Relaxed structures from a DFT study of atomic O adsorbed on Ir(211)

They can include metastable forms and reference structures, such as a clean host or a free molecule. Learned potentials proposed many of the starting structures, and made any amorphous part.

A slab (Ir72O), relaxed in rev-vdW-DF2 with the first 36 atoms held:
73
Lattice="10.5678 0 0 -2.1136 10.3543 0 0 0 22.5" pbc="T T F"
Ir 9.511 0.863 6
Ir 7.397 2.589 6
Ir 5.284 4.314 6
Ir 3.17 6.04 6
Ir 1.057 7.766 6
Ir -1.057 9.492 6
Ir 3.523 0 6.788
Ir 1.409 1.726 6.788
Ir -0.705 3.451 6.788
Ir 7.75 5.177 6.788
Ir 5.636 6.903 6.788
Ir 3.523 8.629 6.788
Ir 5.988 0.863 7.575
Ir 3.875 2.589 7.575
Ir 1.761 4.314 7.575
Ir -0.352 6.04 7.575
Ir 8.102 7.766 7.575
Ir 5.988 9.492 7.575
Ir 0 0 8.363
Ir 8.454 1.726 8.363
Ir 6.341 3.451 8.363
Ir 4.227 5.177 8.363
Ir 2.114 6.903 8.363
Ir 0 8.629 8.363
Ir 2.466 0.863 9.151
Ir 0.352 2.589 9.151
Ir 8.806 4.314 9.151
Ir 6.693 6.04 9.151
Ir 4.579 7.766 9.151
Ir 2.466 9.492 9.151
Ir 7.045 0 9.938
Ir 4.932 1.726 9.938
Ir 2.818 3.451 9.938
Ir 0.705 5.177 9.938
Ir -1.409 6.903 9.938
Ir 7.045 8.629 9.938
Ir 9.497 0.846 10.718
Ir 7.375 2.574 10.712
Ir 5.268 4.295 10.717
Ir 3.155 6.021 10.72
Ir 1.04 7.747 10.717
Ir -1.067 9.467 10.712
Ir 1.387 1.695 11.462
Ir 9.837 3.424 11.462
Ir 7.729 5.156 11.454
Ir 5.617 6.879 11.455
Ir 3.503 8.605 11.455
Ir 1.392 10.33 11.454
Ir 5.992 9.496 12.244
Ir 6.012 0.855 12.277
Ir 3.885 2.596 12.257
Ir 1.766 4.32 12.259
Ir -0.347 6.051 12.257
Ir 8.09 7.787 12.277
Ir 8.449 1.732 13.121
Ir 6.345 3.461 13.136
Ir 0.008 8.635 13.136
Ir -2.106 10.351 13.121
Ir 4.235 5.175 13.154
Ir 2.11 6.91 13.154
Ir 2.455 0.861 13.779
Ir 0.351 2.587 13.785
Ir 8.806 4.304 13.779
Ir 6.681 6.047 13.777
Ir 4.54 7.718 13.755
Ir 2.475 9.482 13.777
Ir 4.877 1.645 14.495
Ir 2.773 3.379 14.5
Ir 0.643 5.118 14.5
Ir 9.09 6.833 14.495
Ir 7.058 8.55 14.601
Ir 4.852 10.351 14.601
O 6.12 9.652 15.856
